Relaxed structures from a DFT study of one Li atom on free-standing monolayer h-BN with a single B vacancy, at 6% biaxial tension

They can include metastable forms and reference structures, such as a clean host or a free molecule. Learned potentials proposed many of the starting structures, and made any amorphous part.

A slab (B35LiN36), relaxed in r2SCAN+rVV10:
72
Lattice="15.8962 0 0 -7.9481 13.7665 0 0 0 14" pbc="T T F"
B 5.331 0.001 6.484
B 7.947 0.002 6.481
B 10.563 0.001 6.484
N 2.667 1.541 6.477
N 5.311 1.532 6.481
N 7.947 1.531 6.481
N 10.582 1.532 6.481
N 13.226 1.541 6.477
B 3.983 2.3 6.477
B 6.627 2.298 6.48
B 9.267 2.298 6.48
B 11.911 2.3 6.477
B -1.348 2.362 6.493
B 1.345 2.362 6.492
N 3.982 3.835 6.481
N 6.625 3.826 6.48
N 9.268 3.826 6.48
N 11.912 3.835 6.481
N -1.347 3.886 6.486
N 1.345 3.886 6.485
B -0.002 4.628 6.484
B 2.665 4.618 6.484
B 5.303 4.591 6.48
B 7.947 4.589 6.48
B 10.591 4.591 6.48
B 13.228 4.618 6.484
N -2.656 6.135 6.482
N -0.001 6.141 6.48
N 2.653 6.135 6.482
N 5.299 6.118 6.481
N 7.947 6.115 6.48
N 10.595 6.118 6.481
B -1.328 6.894 6.481
B 1.326 6.894 6.48
B 3.974 6.883 6.481
B 6.623 6.878 6.48
B 9.271 6.878 6.48
B 11.92 6.883 6.481
N -3.964 8.4 6.482
N -1.323 8.415 6.482
N 1.32 8.415 6.481
N 3.961 8.4 6.482
N 6.618 8.4 6.481
N 9.276 8.4 6.482
B 5.281 9.149 6.484
B 10.613 9.148 6.484
B -2.642 9.17 6.481
B -0.001 9.178 6.481
B 2.64 9.17 6.481
B 7.947 9.166 6.477
N -5.257 10.658 6.486
N -2.631 10.696 6.48
N -0.001 10.704 6.482
N 2.629 10.696 6.48
N 5.255 10.658 6.486
N 7.947 10.686 6.477
B -6.577 11.419 6.493
B 6.574 11.42 6.493
B -3.942 11.453 6.484
B -1.315 11.469 6.481
B 1.313 11.469 6.481
B 3.939 11.453 6.484
N -3.912 12.99 6.486
N -1.309 12.998 6.482
N 1.307 12.998 6.482
N 3.909 12.989 6.486
B -5.23 13.752 6.493
B 5.228 13.751 6.493
N -0.002 1.798 6.608
N -6.392 12.867 6.609
N 6.391 12.869 6.607
Li 15.894 0.001 7.523

A slab (B35LiN36), relaxed in r2SCAN+rVV10:
72
Lattice="15.8962 0 0 -7.9481 13.7665 0 0 0 14" pbc="T T F"
Li 15.895 -0.001 6.474
N -0.001 1.797 7.392
N -6.393 12.868 7.393
N 6.391 12.868 7.394
B 5.331 0.001 7.518
B 7.947 0.002 7.521
B 10.563 0.001 7.519
N 2.667 1.541 7.526
N 5.311 1.532 7.521
N 7.947 1.531 7.521
N 10.582 1.532 7.521
N 13.226 1.541 7.526
B 3.983 2.3 7.526
B 6.627 2.298 7.522
B 9.267 2.298 7.522
B 11.911 2.3 7.526
B -1.348 2.362 7.51
B 1.346 2.362 7.51
N 3.982 3.835 7.521
N 6.625 3.826 7.522
N 9.268 3.826 7.522
N 11.912 3.835 7.521
N -1.347 3.886 7.517
N 1.344 3.886 7.517
B -0.001 4.628 7.518
B 2.665 4.618 7.518
B 5.303 4.591 7.522
B 7.947 4.589 7.522
B 10.591 4.591 7.522
B 13.228 4.618 7.518
N -2.656 6.135 7.52
N -0.001 6.141 7.522
N 2.653 6.135 7.52
N 5.299 6.118 7.521
N 7.947 6.115 7.522
N 10.595 6.118 7.521
B -1.328 6.894 7.521
B 1.326 6.894 7.521
B 3.974 6.883 7.521
B 6.623 6.878 7.522
B 9.271 6.878 7.522
B 11.92 6.883 7.521
N -3.964 8.4 7.52
N -1.323 8.415 7.52
N 1.32 8.415 7.52
N 3.961 8.4 7.52
N 6.617 8.4 7.521
N 9.276 8.4 7.521
B 5.281 9.148 7.518
B 10.612 9.148 7.518
B -2.642 9.17 7.521
B -0.001 9.178 7.521
B 2.64 9.17 7.521
B 7.947 9.166 7.526
N -5.258 10.658 7.517
N -2.631 10.696 7.522
N -0.001 10.704 7.52
N 2.629 10.696 7.522
N 5.255 10.659 7.517
N 7.947 10.685 7.526
B -6.577 11.419 7.511
B 6.575 11.42 7.511
B -3.942 11.453 7.518
B -1.315 11.469 7.521
B 1.313 11.469 7.521
B 3.939 11.453 7.518
N -3.912 12.99 7.517
N -1.309 12.999 7.52
N 1.307 12.999 7.52
N 3.909 12.99 7.517
B -5.231 13.752 7.511
B 5.228 13.752 7.51
